Relaxed structures from a DFT study of the reaction Hf-O-H* + ZrCl4 → Hf-O-ZrCl3* + HCl (next cycle's ligand exchange; following O-H* + HfCl4 → O-HfCl3* + HCl and then O-HfCl3* + H2O → O-HfCl2(OH)* + HCl and then O-HfCl2(OH)* + H2O → O-HfCl(OH)2* + HCl and then O-HfCl(OH)2* + H2O → O-Hf(OH)3* + HCl; the grafted Hf is bonded to one O and one OH of the surface) on α-cristobalite SiO2(101) with 4.9 single silanols per nm²

They can include metastable forms and reference structures, such as a clean host or a free molecule. Learned potentials proposed many of the starting structures, and made any amorphous part.

A slab (Cl4H18HfO67Si32Zr), relaxed in r2SCAN+rVV10 with the first 40 atoms held:
123
Lattice="12.8567 0 0 -2.0524 12.6918 0 0 0 27.5" pbc="T T F"
H 7.08 2.814 6
H 3.353 5.987 6
H -0.375 9.16 6
H 8.755 12.333 6
H 1.73 0.184 6.474
H 10.859 3.357 6.474
H 7.132 6.53 6.474
H 3.405 9.703 6.474
O 5.86 1.102 7.332
O 2.133 4.275 7.332
O 11.262 7.448 7.332
O 7.535 10.621 7.332
Si 6.589 2.542 7.355
Si 2.862 5.715 7.355
Si -0.866 8.888 7.355
Si 8.264 12.061 7.355
Si 2.254 0.294 7.843
O 9.266 0.518 7.774
Si 11.383 3.467 7.843
O 5.539 3.691 7.774
Si 7.656 6.64 7.843
O 1.812 6.864 7.774
Si 3.929 9.813 7.843
O 10.942 10.037 7.774
O 0 2.816 7.898
O 9.129 5.989 7.898
O 5.402 9.162 7.898
O 1.675 12.335 7.898
Si 5.232 0.017 8.345
O 2.383 1.84 8.29
Si 1.505 3.19 8.345
O 11.512 5.013 8.29
Si 10.634 6.363 8.345
O 7.785 8.186 8.29
Si 6.907 9.536 8.345
O 4.058 11.358 8.29
O 7.806 2.577 8.414
O 4.078 5.75 8.414
O 0.351 8.923 8.414
O 9.48 12.096 8.414
Si 1.654 8.068 8.843
Si 9.107 1.72 8.852
O 10.407 2.677 8.863
Si 5.378 4.89 8.851
O 6.676 5.852 8.864
O 2.955 9.024 8.865
Si 10.779 11.236 8.855
O -0.775 12.191 8.864
O 5.231 0.672 9.818
O 1.512 3.83 9.827
O 10.651 7.013 9.822
O 6.906 10.178 9.823
O 5.194 4.301 10.341
O 1.493 7.483 10.341
O 10.58 10.644 10.345
O 8.937 1.139 10.353
O 9.187 5.374 11.246
O 1.731 11.715 11.242
Si 4.546 0.452 11.261
O 0.079 2.189 11.285
Si 0.866 3.605 11.288
Si 9.984 6.782 11.269
Si 6.277 9.986 11.287
O 5.506 8.564 11.357
O 3.544 1.658 11.614
O -0.145 4.822 11.623
O 8.974 8.001 11.604
O 5.252 11.192 11.609
Si 9.438 1.376 11.878
Si 5.686 4.501 11.871
Si 1.95 7.709 11.869
Si 11.085 10.86 11.872
O 10.89 0.743 12.148
O 7.161 3.899 12.103
O -0.303 10.234 12.091
O 9.557 2.945 12.223
O 5.808 6.081 12.212
O 3.434 7.144 12.177
O -1.643 12.427 12.214
O 2.064 9.277 12.262
O 5.735 0.479 12.364
Si 12.444 1.112 12.401
O 2.034 3.64 12.403
Si 8.698 4.304 12.369
O 11.145 6.791 12.394
Si 4.993 7.444 12.404
O 7.465 10.045 12.376
Si 1.222 10.676 12.384
Si 8.752 9.132 12.744
Si 5.02 12.36 12.703
O 8.362 0.619 12.835
Si 3.346 2.771 12.794
O 4.646 3.738 12.83
Si -0.377 5.953 12.762
O 0.896 6.952 12.821
O 10.051 10.084 12.851
O 8.896 4.956 13.843
O 1.526 11.298 13.824
O -0.187 1.714 13.886
O 5.306 8.013 13.939
H 2.637 9.015 14.03
O 8.289 8.441 14.144
H 0.718 1.706 14.228
O 3.01 2.094 14.211
H 9.775 4.878 14.235
O -0.715 5.304 14.209
H 6.263 8.044 14.154
O 4.668 11.659 14.159
H 8.76 7.683 14.502
H -0.058 4.747 14.635
H 3.683 1.557 14.696
H 5.382 11.306 14.711
O 2.997 9.216 14.907
Cl 3.248 5.904 15.197
Hf 2.683 11.324 15.436
O 4.78 0.613 15.642
Zr 4.123 7.931 16.066
H 4.806 1.111 16.462
Cl 6.327 7.338 16.753
Cl 4.763 10.464 16.793
O 1.534 10.901 16.888
H 1.41 10.226 17.558
Cl 2.845 7.861 18.05

A slab (Cl4H18HfO67Si32Zr), relaxed in r2SCAN+rVV10 with the first 40 atoms held:
123
Lattice="12.8567 0 0 -2.0524 12.6918 0 0 0 27.5" pbc="T T F"
H 7.08 2.814 6
H 3.353 5.987 6
H -0.375 9.16 6
H 8.755 12.333 6
H 1.73 0.184 6.474
H 10.859 3.357 6.474
H 7.132 6.53 6.474
H 3.405 9.703 6.474
O 5.86 1.102 7.332
O 2.133 4.275 7.332
O 11.262 7.448 7.332
O 7.535 10.621 7.332
Si 6.589 2.542 7.355
Si 2.862 5.715 7.355
Si -0.866 8.888 7.355
Si 8.264 12.061 7.355
Si 2.254 0.294 7.843
O 9.266 0.518 7.774
Si 11.383 3.467 7.843
O 5.539 3.691 7.774
Si 7.656 6.64 7.843
O 1.812 6.864 7.774
Si 3.929 9.813 7.843
O 10.942 10.037 7.774
O 0 2.816 7.898
O 9.129 5.989 7.898
O 5.402 9.162 7.898
O 1.675 12.335 7.898
Si 5.232 0.017 8.345
O 2.383 1.84 8.29
Si 1.505 3.19 8.345
O 11.512 5.013 8.29
Si 10.634 6.363 8.345
O 7.785 8.186 8.29
Si 6.907 9.536 8.345
O 4.058 11.358 8.29
O 7.806 2.577 8.414
O 4.078 5.75 8.414
O 0.351 8.923 8.414
O 9.48 12.096 8.414
Si 1.652 8.067 8.842
Si 10.78 11.237 8.85
Si 9.106 1.719 8.851
O 10.407 2.674 8.865
Si 5.376 4.89 8.851
O 6.678 5.846 8.865
O 2.953 9.024 8.866
O -0.775 12.193 8.862
O 5.262 0.681 9.819
O 1.505 3.831 9.826
O 10.638 7 9.828
O 6.944 10.171 9.828
O 8.92 1.129 10.347
O 5.166 4.299 10.338
O 1.477 7.476 10.335
O 10.596 10.638 10.335
O 1.782 11.678 11.179
Si 4.587 0.417 11.255
O 0.105 2.194 11.315
Si 0.89 3.607 11.303
O 9.271 5.341 11.323
Si 10.033 6.769 11.308
O 5.576 8.475 11.286
Si 6.34 9.897 11.291
O 5.284 11.085 11.633
O 3.579 1.596 11.661
O -0.106 4.823 11.671
O 9.014 7.971 11.673
Si 2.007 7.69 11.842
Si -1.732 10.865 11.85
Si 9.458 1.334 11.863
Si 5.708 4.467 11.855
O 7.184 3.838 12
O 10.913 0.685 12.074
O 3.473 7.065 12.079
O -0.262 10.222 12.05
O 9.57 2.89 12.249
O 2.128 9.259 12.229
O -1.585 12.433 12.181
O 5.832 6.025 12.256
Si 1.269 10.635 12.31
O 5.77 0.394 12.375
Si 12.451 1.087 12.389
O 2.094 3.631 12.378
Si 8.699 4.248 12.378
O 11.235 6.809 12.384
Si 5.025 7.412 12.378
O 7.5 9.964 12.407
Si 5.068 12.28 12.679
O 8.397 0.544 12.825
Si 3.377 2.748 12.798
O 4.699 3.683 12.842
Si -0.302 5.969 12.799
Si 8.833 9.12 12.811
O 10.102 10.116 12.842
O 0.977 6.97 12.855
O 1.575 11.307 13.748
O 5.317 8.112 13.812
O 12.571 1.636 13.901
O 8.733 4.832 13.886
H 0.59 1.846 14.245
O 3.003 2.123 14.235
O -0.536 5.281 14.242
O 4.704 11.585 14.169
H 9.589 4.986 14.298
O 8.684 8.509 14.296
H 2.354 8.808 14.376
H 7.879 8.019 14.487
H 4.942 7.758 14.631
H 5.377 11.014 14.573
H 3.626 1.563 14.735
H -0.139 5.698 15.014
O 2.889 9.2 15.076
Hf 2.767 11.338 15.287
O 4.69 0.529 15.793
H 5.015 1.165 16.432
Cl 0.808 7.226 16.645
O 1.615 10.54 16.804
Cl 4.441 6.991 16.877
Cl 4.589 10.546 16.961
Zr 2.688 8.604 17.105
H 1.352 11.017 17.598
Cl 2.476 8.994 19.43

A slab (Cl4H18HfO67Si32Zr), relaxed in r2SCAN+rVV10 with the first 40 atoms held:
123
Lattice="12.8567 0 0 -2.0524 12.6918 0 0 0 27.5" pbc="T T F"
H 7.08 2.814 6
H 3.353 5.987 6
H -0.375 9.16 6
H 8.755 12.333 6
H 1.73 0.184 6.474
H 10.859 3.357 6.474
H 7.132 6.53 6.474
H 3.405 9.703 6.474
O 5.86 1.102 7.332
O 2.133 4.275 7.332
O 11.262 7.448 7.332
O 7.535 10.621 7.332
Si 6.589 2.542 7.355
Si 2.862 5.715 7.355
Si -0.866 8.888 7.355
Si 8.264 12.061 7.355
Si 2.254 0.294 7.843
O 9.266 0.518 7.774
Si 11.383 3.467 7.843
O 5.539 3.691 7.774
Si 7.656 6.64 7.843
O 1.812 6.864 7.774
Si 3.929 9.813 7.843
O 10.942 10.037 7.774
O 0 2.816 7.898
O 9.129 5.989 7.898
O 5.402 9.162 7.898
O 1.675 12.335 7.898
Si 5.232 0.017 8.345
O 2.383 1.84 8.29
Si 1.505 3.19 8.345
O 11.512 5.013 8.29
Si 10.634 6.363 8.345
O 7.785 8.186 8.29
Si 6.907 9.536 8.345
O 4.058 11.358 8.29
O 7.806 2.577 8.414
O 4.078 5.75 8.414
O 0.351 8.923 8.414
O 9.48 12.096 8.414
Si 5.377 4.89 8.85
Si 1.654 8.065 8.843
Si 9.108 1.719 8.853
O 10.406 2.678 8.862
O 6.677 5.851 8.864
O 2.953 9.024 8.864
Si 10.779 11.237 8.852
O -0.776 12.192 8.862
O 5.244 0.686 9.811
O 1.516 3.833 9.827
O 10.632 7.011 9.826
O 6.918 10.171 9.825
O 5.177 4.304 10.338
O 1.507 7.447 10.329
O 10.583 10.646 10.343
O 8.946 1.132 10.351
O 1.694 11.788 11.241
Si 4.548 0.497 11.251
O 0.042 2.271 11.32
Si 0.874 3.659 11.298
O 9.196 5.417 11.323
Si 9.991 6.822 11.295
Si 6.289 10.007 11.291
O 5.503 8.597 11.393
O 3.57 1.725 11.59
O -0.085 4.919 11.624
O 8.989 8.055 11.621
O 5.27 11.229 11.575
Si 1.98 7.756 11.841
Si 9.444 1.391 11.875
Si 5.692 4.514 11.858
Si -1.753 10.908 11.856
O 7.159 3.887 12.059
O 2.103 9.337 12.107
O -0.298 10.259 12.088
O -1.613 12.485 12.148
O 10.895 0.755 12.161
O 9.563 2.961 12.194
O 5.827 6.097 12.182
O 3.441 7.152 12.183
Si 1.239 10.688 12.344
O 5.732 0.498 12.361
Si 12.447 1.145 12.402
O 2.04 3.669 12.418
Si 8.682 4.303 12.39
O 11.174 6.855 12.396
Si 4.999 7.449 12.407
O 7.474 10.073 12.384
Si 5.023 12.381 12.678
O 8.361 0.641 12.835
Si 3.36 2.808 12.792
O 4.652 3.784 12.845
Si -0.339 6.04 12.769
O 0.916 7.07 12.845
Si 8.787 9.191 12.757
O 10.058 10.18 12.862
O 1.542 11.243 13.814
O -0.173 1.685 13.908
O 8.775 4.859 13.902
O 5.322 7.957 13.967
O 8.451 8.416 14.145
O 4.672 11.639 14.119
H 0.74 1.702 14.227
O 3.037 2.095 14.197
O -0.647 5.389 14.22
H 6.269 7.881 14.198
H 9.641 5.04 14.281
H 2.195 8.684 14.5
H 0.027 4.851 14.644
H 5.398 11.277 14.649
H 3.708 1.542 14.661
H 8.707 8.759 15.003
O 2.932 9.087 14.974
Cl 3.241 5.834 15.243
Hf 2.722 11.265 15.394
O 4.784 0.547 15.638
Zr 4.172 7.845 16.083
H 4.702 1.008 16.476
Cl 6.409 7.29 16.726
Cl 4.844 10.374 16.682
O 1.606 10.863 16.887
H 1.533 10.18 17.556
Cl 2.985 7.809 18.125

A slab (Cl4H18HfO67Si32Zr), relaxed in r2SCAN+rVV10 with the first 40 atoms held:
123
Lattice="12.8567 0 0 -2.0524 12.6918 0 0 0 27.5" pbc="T T F"
H 7.08 2.814 6
H 3.353 5.987 6
H -0.375 9.16 6
H 8.755 12.333 6
H 1.73 0.184 6.474
H 10.859 3.357 6.474
H 7.132 6.53 6.474
H 3.405 9.703 6.474
O 5.86 1.102 7.332
O 2.133 4.275 7.332
O 11.262 7.448 7.332
O 7.535 10.621 7.332
Si 6.589 2.542 7.355
Si 2.862 5.715 7.355
Si -0.866 8.888 7.355
Si 8.264 12.061 7.355
Si 2.254 0.294 7.843
O 9.266 0.518 7.774
Si 11.383 3.467 7.843
O 5.539 3.691 7.774
Si 7.656 6.64 7.843
O 1.812 6.864 7.774
Si 3.929 9.813 7.843
O 10.942 10.037 7.774
O 0 2.816 7.898
O 9.129 5.989 7.898
O 5.402 9.162 7.898
O 1.675 12.335 7.898
Si 5.232 0.017 8.345
O 2.383 1.84 8.29
Si 1.505 3.19 8.345
O 11.512 5.013 8.29
Si 10.634 6.363 8.345
O 7.785 8.186 8.29
Si 6.907 9.536 8.345
O 4.058 11.358 8.29
O 7.806 2.577 8.414
O 4.078 5.75 8.414
O 0.351 8.923 8.414
O 9.48 12.096 8.414
Si 9.106 1.719 8.849
Si 1.65 8.064 8.844
O 10.407 2.675 8.867
Si 5.376 4.89 8.852
O 6.678 5.848 8.865
O 2.952 9.021 8.863
Si 10.78 11.236 8.851
O -0.776 12.195 8.862
O 5.258 0.688 9.814
O 1.496 3.831 9.827
O 10.657 6.994 9.831
O 6.928 10.186 9.825
O 8.921 1.128 10.345
O 5.186 4.303 10.345
O 1.467 7.454 10.325
O 10.598 10.637 10.338
O 5.558 8.479 11.25
O 1.744 11.713 11.172
Si 4.576 0.433 11.25
O 0.126 2.189 11.335
Si 0.895 3.613 11.31
O 9.256 5.329 11.288
Si 10.035 6.749 11.298
Si 6.317 9.907 11.285
O 3.591 1.632 11.656
O -0.114 4.818 11.689
O 9.014 7.953 11.65
O 5.264 11.08 11.671
Si 2 7.707 11.83
Si 9.466 1.325 11.858
Si 5.721 4.474 11.864
Si -1.728 10.848 11.855
O 7.195 3.848 12.038
O 3.466 7.06 12.044
O 10.921 0.68 12.066
O 2.16 9.283 12.123
O -0.26 10.207 12.061
O 9.584 2.882 12.245
O 5.86 6.042 12.243
O -1.59 12.414 12.203
Si 5.009 7.401 12.326
Si 1.281 10.63 12.292
O 5.768 0.402 12.361
Si 12.458 1.077 12.397
O 2.104 3.66 12.377
Si 8.724 4.245 12.371
O 11.204 6.78 12.411
O 7.486 9.955 12.394
Si 5.06 12.297 12.7
O 8.406 0.544 12.825
Si 3.382 2.77 12.805
Si -0.299 5.979 12.809
O 0.961 6.995 12.834
Si 8.81 9.101 12.776
O 10.093 10.083 12.835
O 4.704 3.709 12.854
O 1.6 11.28 13.731
O 5.166 8.057 13.819
O 12.561 1.626 13.912
O 8.854 4.855 13.869
O 2.992 2.138 14.231
O 8.453 8.462 14.224
O 4.703 11.671 14.216
H 0.58 1.833 14.261
H 9.687 4.714 14.33
O -0.522 5.345 14.28
H 5.967 7.887 14.33
H 9.055 7.824 14.614
H 3.931 8.8 14.658
H 3.583 1.557 14.752
H 5.425 11.434 14.818
H 0.078 5.615 14.984
O 3.195 9.226 15.157
Hf 2.747 11.299 15.306
O 4.51 0.486 15.816
H 4.841 1.033 16.531
Cl 1.414 6.841 16.72
O 1.607 10.32 16.7
Cl 5.008 7.408 17.158
Zr 2.959 8.6 17.15
Cl 4.533 10.975 17.157
H 1.239 10.73 17.49
Cl 2.481 9.099 19.424

A slab (H18HfO67Si32), relaxed in r2SCAN+rVV10 with the first 40 atoms held:
118
Lattice="12.8567 0 0 -2.0524 12.6918 0 0 0 27.5" pbc="T T F"
H 7.08 2.814 6
H 3.353 5.987 6
H -0.375 9.16 6
H 8.755 12.333 6
H 1.73 0.184 6.474
H 10.859 3.357 6.474
H 7.132 6.53 6.474
H 3.405 9.703 6.474
O 5.86 1.102 7.332
O 2.133 4.275 7.332
O 11.262 7.448 7.332
O 7.535 10.621 7.332
Si 6.589 2.542 7.355
Si 2.862 5.715 7.355
Si -0.866 8.888 7.355
Si 8.264 12.061 7.355
Si 2.254 0.294 7.843
O 9.266 0.518 7.774
Si 11.383 3.467 7.843
O 5.539 3.691 7.774
Si 7.656 6.64 7.843
O 1.812 6.864 7.774
Si 3.929 9.813 7.843
O 10.942 10.037 7.774
O 0 2.816 7.898
O 9.129 5.989 7.898
O 5.402 9.162 7.898
O 1.675 12.335 7.898
Si 5.232 0.017 8.345
O 2.383 1.84 8.29
Si 1.505 3.19 8.345
O 11.512 5.013 8.29
Si 10.634 6.363 8.345
O 7.785 8.186 8.29
Si 6.907 9.536 8.345
O 4.058 11.358 8.29
O 7.806 2.577 8.414
O 4.078 5.75 8.414
O 0.351 8.923 8.414
O 9.48 12.096 8.414
Si 9.108 1.72 8.85
O 10.407 2.678 8.864
Si 5.378 4.892 8.852
O 6.678 5.851 8.863
Si 1.651 8.063 8.851
O 2.952 9.021 8.864
Si 10.779 11.237 8.852
O -0.775 12.192 8.864
O 5.224 0.67 9.82
O 1.53 3.835 9.823
O 10.66 7.016 9.818
O 6.905 10.177 9.829
O 5.204 4.312 10.35
O 1.473 7.454 10.337
O 10.568 10.658 10.344
O 8.944 1.142 10.352
O 9.185 5.376 11.232
Si 4.561 0.462 11.275
O 0.097 2.176 11.257
Si 0.87 3.6 11.272
Si 9.985 6.784 11.259
O 5.453 8.558 11.301
Si 6.26 9.959 11.287
O 1.739 11.732 11.287
O 3.564 1.676 11.632
O -0.157 4.806 11.595
O 8.975 7.998 11.591
O 5.26 11.18 11.646
Si 9.441 1.388 11.876
Si 5.684 4.54 11.881
Si 1.942 7.692 11.869
Si 11.082 10.859 11.869
O 7.154 3.925 12.141
O 3.409 7.076 12.149
O -0.31 10.222 12.062
O 10.899 0.766 12.154
O 9.553 2.958 12.221
O 5.811 6.114 12.225
O 2.074 9.264 12.185
O -1.642 12.424 12.236
O 5.77 0.516 12.356
Si 12.457 1.119 12.388
O 2.021 3.64 12.405
Si 8.699 4.32 12.367
O 11.142 6.791 12.389
Si 4.95 7.466 12.394
O 7.434 9.985 12.398
Si 1.225 10.63 12.369
Si -0.388 5.932 12.739
Si 8.752 9.112 12.747
Si 5.033 12.364 12.719
O 8.372 0.634 12.836
Si 3.349 2.795 12.797
O 4.633 3.785 12.845
O 0.881 6.93 12.826
O 10.032 10.094 12.839
O 8.934 4.98 13.837
O 1.47 11.203 13.841
O -0.152 1.767 13.86
O 5.165 8.082 13.895
H 0.758 1.734 14.188
O 3.021 2.139 14.231
H 9.844 4.948 14.165
O -0.746 5.222 14.161
H 6.083 8.089 14.203
O 8.381 8.39 14.159
O 4.665 11.736 14.196
H -0.284 4.409 14.388
H 8.814 7.556 14.367
H 5.106 10.938 14.518
H 3.72 1.661 14.742
H 4.02 9.112 15.409
Hf 2.553 11.444 15.449
H 5.738 1.213 15.502
O 4.914 0.727 15.558
O 3.706 9.919 15.826
O 1.274 11.279 16.872
H 0.651 11.809 17.364

A slab (Cl3H17HfO67Si32Zr), relaxed in r2SCAN+rVV10 with the first 40 atoms held:
121
Lattice="12.8567 0 0 -2.0524 12.6918 0 0 0 27.5" pbc="T T F"
H 7.08 2.814 6
H 3.353 5.987 6
H -0.375 9.16 6
H 8.755 12.333 6
H 1.73 0.184 6.474
H 10.859 3.357 6.474
H 7.132 6.53 6.474
H 3.405 9.703 6.474
O 5.86 1.102 7.332
O 2.133 4.275 7.332
O 11.262 7.448 7.332
O 7.535 10.621 7.332
Si 6.589 2.542 7.355
Si 2.862 5.715 7.355
Si -0.866 8.888 7.355
Si 8.264 12.061 7.355
Si 2.254 0.294 7.843
O 9.266 0.518 7.774
Si 11.383 3.467 7.843
O 5.539 3.691 7.774
Si 7.656 6.64 7.843
O 1.812 6.864 7.774
Si 3.929 9.813 7.843
O 10.942 10.037 7.774
O 0 2.816 7.898
O 9.129 5.989 7.898
O 5.402 9.162 7.898
O 1.675 12.335 7.898
Si 5.232 0.017 8.345
O 2.383 1.84 8.29
Si 1.505 3.19 8.345
O 11.512 5.013 8.29
Si 10.634 6.363 8.345
O 7.785 8.186 8.29
Si 6.907 9.536 8.345
O 4.058 11.358 8.29
O 7.806 2.577 8.414
O 4.078 5.75 8.414
O 0.351 8.923 8.414
O 9.48 12.096 8.414
Si 1.647 8.065 8.841
Si 10.779 11.237 8.849
Si 9.104 1.718 8.853
O 10.408 2.671 8.866
Si 5.378 4.895 8.856
O 6.682 5.847 8.864
O 2.953 9.018 8.866
O -0.774 12.192 8.863
O 5.268 0.665 9.827
O 1.502 3.809 9.84
O 10.655 7.001 9.825
O 6.973 10.167 9.828
O 1.419 7.463 10.317
O 10.579 10.64 10.332
O 8.902 1.135 10.351
O 5.19 4.349 10.366
O 5.587 8.433 11.217
O 1.767 11.659 11.169
Si 4.593 0.386 11.261
O 0.113 2.135 11.309
Si 0.89 3.555 11.314
O 9.311 5.275 11.266
Si 10.048 6.72 11.29
Si 6.358 9.851 11.277
O 5.293 11.029 11.622
O 3.605 1.578 11.676
O -0.122 4.749 11.711
O 8.995 7.888 11.666
Si 1.981 7.659 11.817
Si 9.431 1.3 11.875
Si 5.706 4.516 11.895
O 3.45 7.009 11.944
Si -1.751 10.829 11.85
O -0.278 10.182 12.019
O 10.892 0.654 12.06
O 7.186 3.902 12.064
O 2.135 9.23 12.176
O -1.612 12.388 12.231
O 9.533 2.848 12.302
Si 4.957 7.437 12.33
Si 1.258 10.583 12.272
O 5.77 0.332 12.39
Si 12.427 1.051 12.389
O 2.081 3.563 12.405
Si 8.727 4.247 12.378
O 5.804 6.063 12.358
O 11.234 6.767 12.381
O 7.496 9.882 12.416
Si 5.065 12.203 12.686
O 8.38 0.488 12.828
Si 3.4 2.728 12.813
O 4.697 3.693 12.847
Si -0.304 5.928 12.807
O 0.972 6.924 12.83
Si 8.834 9.036 12.806
O 10.082 10.059 12.826
O 5.063 8.282 13.717
O 1.539 11.243 13.721
O 12.506 1.63 13.895
O 8.868 4.916 13.854
O 4.698 11.433 14.14
H 0.499 1.924 14.239
H 9.749 4.915 14.248
H 5.078 10.539 14.239
O 3.085 2.093 14.262
O -0.54 5.266 14.266
O 8.708 8.396 14.281
H 8.376 7.497 14.354
H 4.622 7.926 14.503
H 3.778 1.654 14.785
H -0.292 5.817 15.021
Hf 2.718 11.385 15.239
O 4.929 0.561 15.793
Cl 3.211 6.565 15.838
O 3.544 9.704 15.837
Cl -0.014 7.943 16.158
H 5.373 1.122 16.43
O 1.356 10.604 16.584
H 0.401 10.723 16.589
Zr 2.252 8.576 16.761
Cl 2.673 8.513 19.069

A slab (Cl3H17HfO67Si32Zr), relaxed in r2SCAN+rVV10 with the first 40 atoms held:
121
Lattice="12.8567 0 0 -2.0524 12.6918 0 0 0 27.5" pbc="T T F"
H 7.08 2.814 6
H 3.353 5.987 6
H -0.375 9.16 6
H 8.755 12.333 6
H 1.73 0.184 6.474
H 10.859 3.357 6.474
H 7.132 6.53 6.474
H 3.405 9.703 6.474
O 5.86 1.102 7.332
O 2.133 4.275 7.332
O 11.262 7.448 7.332
O 7.535 10.621 7.332
Si 6.589 2.542 7.355
Si 2.862 5.715 7.355
Si -0.866 8.888 7.355
Si 8.264 12.061 7.355
Si 2.254 0.294 7.843
O 9.266 0.518 7.774
Si 11.383 3.467 7.843
O 5.539 3.691 7.774
Si 7.656 6.64 7.843
O 1.812 6.864 7.774
Si 3.929 9.813 7.843
O 10.942 10.037 7.774
O 0 2.816 7.898
O 9.129 5.989 7.898
O 5.402 9.162 7.898
O 1.675 12.335 7.898
Si 5.232 0.017 8.345
O 2.383 1.84 8.29
Si 1.505 3.19 8.345
O 11.512 5.013 8.29
Si 10.634 6.363 8.345
O 7.785 8.186 8.29
Si 6.907 9.536 8.345
O 4.058 11.358 8.29
O 7.806 2.577 8.414
O 4.078 5.75 8.414
O 0.351 8.923 8.414
O 9.48 12.096 8.414
Si 5.379 4.894 8.85
Si 1.649 8.062 8.849
Si 10.78 11.237 8.85
Si 9.108 1.72 8.851
O 10.409 2.675 8.865
O 6.681 5.848 8.863
O 2.95 9.022 8.863
O -0.776 12.197 8.864
O 5.231 0.666 9.829
O 1.521 3.831 9.823
O 10.642 7.016 9.821
O 6.934 10.168 9.828
O 8.937 1.136 10.35
O 5.194 4.315 10.345
O 1.461 7.445 10.329
O 10.59 10.655 10.342
Si 4.586 0.422 11.285
O 0.105 2.197 11.307
Si 0.878 3.618 11.28
O 9.268 5.356 11.295
Si 10.013 6.792 11.29
O 5.482 8.53 11.287
Si 6.296 9.923 11.286
O 1.751 11.704 11.264
O -0.133 4.82 11.629
O 8.986 7.986 11.643
O 5.289 11.151 11.617
O 3.581 1.626 11.682
Si 1.984 7.663 11.846
Si 9.455 1.359 11.869
Si 5.739 4.541 11.857
Si -1.746 10.846 11.863
O 7.196 3.886 12.046
O 10.914 0.71 12.109
O 3.447 7.025 12.068
O -0.281 10.203 12.056
O 9.585 2.919 12.236
O 5.859 6.102 12.225
O 2.126 9.238 12.163
O -1.607 12.416 12.236
Si 1.259 10.59 12.346
O 5.778 0.438 12.387
Si 12.462 1.091 12.375
O 2.072 3.657 12.374
Si 8.724 4.283 12.386
O 11.206 6.837 12.38
Si 4.976 7.445 12.394
O 7.457 9.96 12.407
Si 3.405 2.833 12.744
Si 5.07 12.314 12.708
O 8.397 0.59 12.835
O 4.7 3.764 12.828
Si -0.353 5.962 12.765
O 0.944 6.926 12.841
Si 8.79 9.115 12.8
O 10.064 10.11 12.841
O -0.083 1.775 13.827
O 1.536 11.163 13.819
O 8.817 4.885 13.881
O 5.253 8.02 13.871
H 9.684 5.1 14.243
O -0.71 5.28 14.194
O 4.74 11.593 14.168
O 3.125 2.225 14.26
O 8.637 8.483 14.274
H 2.194 1.966 14.385
H 4.645 8.564 14.422
H 5.312 10.863 14.445
H -0.232 4.491 14.463
H 7.836 7.983 14.46
H -0.123 1.247 14.632
Hf 2.727 11.272 15.359
O 3.889 9.622 15.568
O 5.062 0.517 15.689
Cl 4.954 4.069 16.14
H 3.709 9.025 16.301
Zr 4.029 1.911 16.444
Cl 1.647 1.354 16.634
O 1.581 10.927 16.834
H 1.051 11.174 17.589
Cl 4.468 1.552 18.739
